Relaxed structures from a DFT study of the gas-phase reaction Hf(CH3O)(MeCp)2(CH3) + Si(NH2)4 → Hf(NHSi(NH2)3)(CH3O)(MeCp)2 + CH4; second reactant: a molecular model of an amino group, surface modeled: silicon nitride

They can include metastable forms and fragments. Learned potentials proposed many of the starting structures.

A free molecule (13 C, 24 H, 1 Hf, 4 N, 1 O and 1 Si atoms, singlet), relaxed in ωB97X-D3(BJ):
44
pbc="F F F"
Hf 0.317 -0.146 -0.379
C 1.547 -2.845 1.517
H 1.602 -2.08 2.307
H 1.327 -3.81 2.002
H 2.539 -2.93 1.049
C 0.486 -2.501 0.508
C -0.827 -2.047 0.815
H -1.196 -1.835 1.816
C -1.536 -1.864 -0.389
H -2.549 -1.473 -0.466
C -0.672 -2.205 -1.462
H -0.912 -2.155 -2.525
C 0.563 -2.617 -0.906
H 1.433 -2.955 -1.468
C 1.229 2.173 -2.935
H 0.451 2.825 -2.512
H 2.009 2.807 -3.388
H 0.771 1.576 -3.736
C 1.823 1.291 -1.877
C 2.103 1.659 -0.541
H 1.882 2.629 -0.096
C 2.71 0.551 0.118
H 3.046 0.522 1.154
C 2.786 -0.509 -0.804
H 3.207 -1.494 -0.611
C 2.207 -0.067 -2.028
H 2.115 -0.651 -2.945
C -1.949 0.762 -2.471
H -2.691 -0.038 -2.279
H -2.504 1.712 -2.579
H -1.474 0.544 -3.446
O -1.011 0.856 -1.449
N 0.03 0.746 1.487
H 0.809 1.243 1.893
Si -1.408 1.064 2.359
N -2.675 0.889 1.204
H -2.489 1.203 0.262
H -3.631 1.054 1.479
N -1.12 2.568 3.167
H -1.806 2.901 3.828
H -0.724 3.336 2.645
N -1.938 0.062 3.659
H -1.439 0.042 4.534
H -2.442 -0.793 3.489
